Relaxed structures from a DFT study of an ordered monolayer of the phosphonic acid C18H39O3P (R-PO(OH)2 → RPO3H* + ½ H2, R = octadecyl) on bare Au(111)

They can include metastable forms, forms that only their symmetry keeps from distorting, and reference structures, such as a clean host or a free molecule. Many lattices were held, and may come from another functional. Learned potentials proposed many of the starting structures, and made any amorphous part.

A slab (16 Au, 18 C, 38 H, 3 O and 1 P atoms), relaxed in rev-vdW-DF2 with the first 8 atoms held:
76
Lattice="-2.8994 5.0219 0 -4.3491 -2.5109 0 0 0 54" pbc="T T F"
Au -4.349 -0.837 1
Au -1.45 -0.837 1
Au -5.799 1.674 1
Au -2.899 1.674 1
Au -2.899 -1.674 3.367
Au -4.349 0.837 3.367
Au -1.45 0.837 3.367
Au -2.899 3.348 3.367
Au -5.796 0 5.741
Au -2.897 -0.018 5.738
Au -4.358 2.511 5.758
Au -2.901 4.993 5.78
Au -4.35 -0.846 8.118
Au -5.803 1.624 8.134
Au -2.895 1.656 8.097
Au -1.466 -0.827 8.151
O -5.302 1.667 10.324
O -1.654 -0.842 10.47
H -0.356 0.268 10.964
P -5.386 3.016 11.044
O -4.017 -1.523 11.111
H -2.72 2.79 12.078
H -3.36 1.179 12.404
C -4.8 2.767 12.735
C -3.364 2.22 12.775
H -4.862 3.748 13.24
H -5.502 2.09 13.254
H -5.048 -0.243 13.577
H -1.333 0.69 14.032
C -2.782 2.296 14.188
C -1.355 1.762 14.312
H -2.801 3.353 14.525
H -3.442 1.751 14.892
H -3.051 -0.606 15.168
H -6.591 2.838 15.636
C -5.141 -0.578 15.724
C -3.718 -1.107 15.895
H -5.164 0.498 15.993
H -1.461 1.431 16.45
H -3.972 4.05 16.733
H -4.629 2.486 17.227
C -3.161 -0.913 17.305
C -4.64 3.567 17.473
H -3.176 0.166 17.558
H -3.831 -1.403 18.038
H -6.333 1.189 18.296
H -2.645 2.141 18.798
C -4.07 3.77 18.876
C -2.651 3.223 19.041
H -1.177 -0.171 19.121
H -4.737 3.291 19.619
H -4.342 0.846 19.869
H -5.006 -0.711 20.376
C -2.081 3.429 20.443
C -5.012 0.372 20.613
H -6.437 2 20.684
H -2.751 2.953 21.186
H -2.357 0.51 21.451
H -3.022 -1.044 21.961
C -4.446 0.584 22.017
C -3.029 0.04 22.194
H -4.456 1.667 22.253
H -5.118 0.111 22.759
H -0.374 0.18 23.044
H -3.945 3.646 23.537
C -2.466 0.256 23.599
C -1.052 -0.295 23.78
H -2.471 1.34 23.83
H -3.141 -0.212 24.341
H -5.634 2.315 24.625
C -0.493 -0.092 25.188
H -1.963 3.282 25.186
H -4.85 -1.524 25.429
C -6.328 1.861 25.353
H -1.169 -0.571 25.92
H -5.927 2.05 26.361

A slab (16 Au, 18 C, 38 H, 3 O and 1 P atoms), relaxed in rev-vdW-DF2 with the first 8 atoms held:
76
Lattice="-2.8994 5.0219 0 -4.3491 -2.5109 0 0 0 54" pbc="T T F"
Au -4.349 -0.837 1
Au -1.45 -0.837 1
Au -5.799 1.674 1
Au -2.899 1.674 1
Au -2.899 -1.674 3.367
Au -4.349 0.837 3.367
Au -1.45 0.837 3.367
Au -2.899 3.348 3.367
Au -4.344 2.514 5.736
Au -1.447 2.495 5.741
Au -2.902 -0.024 5.779
Au -0.006 0.006 5.756
Au -5.79 1.661 8.095
Au -2.898 1.673 8.121
Au -4.356 4.147 8.113
Au -4.364 -0.818 8.166
O -3.853 4.166 10.271
O -4.536 -0.874 10.529
H -3.254 0.239 10.971
P -1.038 0.465 11.045
O -2.565 0.961 11.103
H -6.079 1.438 11.969
C -0.529 0.063 12.73
H -5.645 2.965 12.745
C -6.32 2.096 12.824
H -4.111 4.282 13.061
H -0.715 0.937 13.377
H -4.109 0.626 13.539
C -6.072 1.338 14.131
H -2.272 2.89 14.082
C -4.6 1.061 14.432
H -4.084 2.021 14.621
H -6.514 1.9 14.977
H -2.397 -0.481 15.132
H -4.896 -0.836 15.431
C -4.41 0.137 15.637
C -2.949 -0.105 16.017
H -2.477 0.859 16.285
H -4.948 0.561 16.508
H -3.639 3.379 16.705
H -6.13 2.958 16.89
C -2.78 -1.093 17.172
C -4.225 3.708 17.587
H -0.884 -0.35 17.904
H -3.359 -0.734 18.045
H -2 2.187 18.271
H -4.482 1.712 18.383
C -4.061 2.682 18.709
C -2.61 2.481 19.149
H -2.196 3.448 19.496
H -4.667 2.997 19.581
H -4.72 -1.534 19.834
H -2.846 0.463 19.896
C -2.446 1.433 20.249
C -0.999 1.247 20.707
H -4.954 -0.298 21.078
H -3.07 1.718 21.119
H -6.005 2.24 21.411
H -4.117 4.235 21.415
C -0.838 0.182 21.791
C -6.645 2.518 22.271
H -3.36 -1.532 22.634
H -1.481 0.444 22.654
H -4.41 1.03 22.983
H -2.539 3.009 23.002
C -6.496 1.465 23.37
C -5.056 1.274 23.85
H -2.785 4.253 24.232
H -4.672 2.23 24.256
H -5.299 -0.773 24.491
H -2.81 -0.279 24.542
C -4.913 0.176 24.905
C -3.475 -0.022 25.383
H -5.562 0.416 25.768
H -3.08 0.896 25.847
H -3.402 -0.833 26.124

A slab (16 Au, 18 C, 38 H, 3 O and 1 P atoms), relaxed in rev-vdW-DF2 with the first 8 atoms held:
76
Lattice="-2.8994 5.0219 0 -4.3491 -2.5109 0 0 0 54" pbc="T T F"
Au -4.349 -0.837 1
Au -1.45 -0.837 1
Au -5.799 1.674 1
Au -2.899 1.674 1
Au -2.899 -1.674 3.367
Au -4.349 0.837 3.367
Au -1.45 0.837 3.367
Au -2.899 3.348 3.367
Au -5.785 -0.001 5.748
Au -4.338 2.514 5.731
Au -2.9 -0.008 5.76
Au -0.011 0.011 5.773
Au -5.764 1.693 8.107
Au -2.869 1.704 8.116
Au -4.288 4.205 8.104
Au -4.338 -0.789 8.169
O -4.636 3.75 10.247
O -4.221 -0.596 10.615
O -2.409 1.131 10.888
H -1.426 1.373 10.876
P -2.756 -0.433 11.028
H -3.767 2.763 12.523
H -3.253 4.433 12.465
C -2.488 -0.853 12.778
C -3.927 3.743 13.005
H -3.187 -1.659 13.06
H -2.757 0.036 13.376
H -5.754 1.194 13.949
H -2.045 2.103 14.308
C -3.508 3.693 14.473
C -2.082 3.16 14.638
H -0.675 -0.313 14.911
H -4.212 3.067 15.055
H -3.803 0.752 15.502
H -4.438 -0.839 15.935
C -5.893 0.762 16.064
C -4.468 0.232 16.22
H -5.921 1.825 16.377
H -2.218 2.738 16.761
H -1.823 0.358 17.056
H -2.468 -1.214 17.535
C -3.909 0.399 17.632
C -2.487 -0.136 17.792
H -3.929 1.473 17.905
H -4.578 -0.106 18.357
H -7.082 2.515 18.61
H -3.382 3.462 19.111
C -1.918 0.059 19.196
H -1.932 1.138 19.449
C -3.395 4.543 19.355
H -2.582 -0.429 19.935
H -5.085 2.177 20.168
H -5.736 0.618 20.679
C -2.82 4.751 20.755
C -5.747 1.701 20.916
H -4.281 -1.7 20.997
H -3.483 4.271 21.501
H -3.087 1.845 21.741
H -3.747 0.29 22.253
C -5.174 1.915 22.316
C -3.756 1.373 22.486
H -5.184 2.999 22.551
H -5.841 1.442 23.062
H -1.097 1.518 23.333
H -1.766 -0.04 23.825
C -3.189 1.591 23.889
C -1.774 1.042 24.069
H -3.195 2.674 24.12
H -3.862 1.122 24.633
H -3.456 -1.376 24.921
C -1.216 1.243 25.478
H -2.69 4.613 25.477
C -4.153 -1.83 25.646
H -5.569 -0.188 25.718
H -1.896 0.767 26.209
H -3.756 -1.643 26.656

A slab (16 Au, 18 C, 38 H, 3 O and 1 P atoms), relaxed in rev-vdW-DF2 with the first 8 atoms held:
76
Lattice="-2.8994 5.0219 0 -4.3491 -2.5109 0 0 0 54" pbc="T T F"
Au -4.349 -0.837 1
Au -1.45 -0.837 1
Au -5.799 1.674 1
Au -2.899 1.674 1
Au -2.899 -1.674 3.367
Au -4.349 0.837 3.367
Au -1.45 0.837 3.367
Au -2.899 3.348 3.367
Au -0.016 0.011 5.737
Au -4.347 2.518 5.743
Au -2.925 0.016 5.779
Au -1.455 2.505 5.756
Au -4.356 -0.835 8.142
Au -1.464 -0.819 8.118
Au -5.819 1.701 8.096
Au -2.951 1.718 8.138
O -2.656 2.053 10.347
O -4.47 -1.106 10.491
H -2.885 -0.563 10.848
O -1.902 -0.339 10.9
P -1.555 1.229 11.015
H -5.622 0.252 12.751
C -1.555 1.694 12.765
H -2.602 1.649 13.116
H -4.008 -1.806 13.18
H -4.278 3.908 13.287
C -0.628 0.883 13.683
C -1.226 -0.445 14.154
H -4.75 -1.009 14.572
H -2.23 -0.254 14.582
H -2.256 3.68 14.784
H -4.059 1.892 14.895
C -3.259 3.884 15.205
C -3.864 2.585 15.739
H -3.092 4.577 16.055
H -4.855 2.798 16.184
H -1.991 1.671 16.327
H -3.782 -0.099 16.498
C -2.98 1.891 16.774
C -3.582 0.602 17.332
H -2.782 2.592 17.61
H -4.568 0.821 17.785
H -1.704 -0.306 17.913
H -6.389 2.943 18.082
C -2.691 -0.088 18.365
C -3.292 -1.38 18.919
H -2.492 0.612 19.202
H -4.28 -1.162 19.368
H -4.316 2.731 19.506
H -6.109 0.963 19.655
C -5.306 2.949 19.953
C -5.913 1.656 20.497
H -5.11 3.645 20.794
H -2.554 4.385 20.943
H -4.043 0.737 21.088
H -1.482 1.477 21.222
C -5.034 0.953 21.532
C -1.297 2.169 22.067
H -4.843 1.644 22.377
H -2.292 2.385 22.501
H -3.782 -1.26 22.673
H -1.219 -0.52 22.79
C -4.777 -1.044 23.11
C -1.041 0.17 23.639
H -4.59 -0.353 23.956
H -2.039 0.382 24.069
H -6.422 1.78 24.253
H -3.84 2.501 24.342
C -3.073 4.491 24.683
C -3.671 3.181 25.198
H -4.354 -2.358 25.538
H -4.669 3.38 25.627
H -1.789 2.273 25.825
C -2.789 2.488 26.236
H -3.227 1.534 26.571
H -2.652 3.125 27.125
